Relaxed structures: Fm-3m Rb2O(100) on I4/mmm Sr4As2O(001)

1 cell of Rb2O(100) on 1 of Sr4As2O(001), with [01-1] along [010]; the film is strained by +2.1% and +2.1% in the plane and −0.4% along its normal. The learned potential PET-MAD placed the film on the substrate, for up to three pairs of terminations. DFT then relaxed up to 6 Å on each side of the interface, with the rest of the substrate held and the rest of the film rigid, and the same atoms of each slab alone.

The interface (6 As, 9 O, 12 Rb and 12 Sr atoms), relaxed in r2SCAN+rVV10:
39
Lattice="4.8388 0 0 0 4.8388 0 0 0 56" pbc="T T F"
Sr 0.001 0.007 6.519
As 2.416 2.415 7.053
O 0 4.838 9.123
Sr 2.418 0 9.249
Sr 4.836 2.42 9.252
As 2.419 2.419 11.508
Sr 0 0 12.118
Sr 2.419 2.419 14.62
As 0 0 15.23
Sr 2.419 0 17.444
Sr 0 2.419 17.444
O 2.419 2.419 17.444
As 0 0 19.659
Sr 2.419 2.419 20.269
Sr 0 0 22.771
As 2.419 2.419 23.381
O 4.838 4.83 25.353
Sr 2.418 0.024 25.586
Sr 4.838 2.412 25.56
As 2.418 2.514 27.78
Sr 4.835 4.441 28.796
Rb 2.412 1.577 30.689
O 4.835 4.593 31.236
Rb 4.832 1.964 32.937
Rb 2.414 4.252 32.972
O 2.412 1.81 34.511
Rb 4.83 1.765 36.267
Rb 2.41 4.185 36.267
O 4.83 4.185 37.937
Rb 4.83 1.765 39.607
Rb 2.41 4.185 39.607
O 2.41 1.765 41.277
Rb 4.83 1.765 42.947
Rb 2.41 4.185 42.947
O 4.824 4.188 44.587
Rb 4.828 1.767 46.114
Rb 2.409 4.185 46.576
O 2.412 1.768 47.921
Rb 0.023 1.762 49.398

The strained slab of Fm-3m Rb2O(100) alone (6 O and 12 Rb atoms), relaxed in r2SCAN+rVV10:
18
Lattice="4.8388 0 0 0 4.8388 0 0 0 33.6" pbc="T T F"
Rb 2.206 4.173 7.063
O 4.635 4.168 8.47
Rb 4.679 1.748 9.836
Rb 2.274 4.166 10.304
O 2.366 1.744 11.799
Rb 4.828 1.739 13.463
Rb 2.408 4.158 13.463
O 4.828 4.158 15.133
Rb 4.828 1.739 16.803
Rb 2.408 4.158 16.803
O 2.408 1.739 18.473
Rb 4.828 1.739 20.143
Rb 2.408 4.158 20.143
O 4.822 4.162 21.784
Rb 4.826 1.741 23.31
Rb 2.407 4.159 23.772
O 2.41 1.742 25.117
Rb 0.021 1.735 26.595
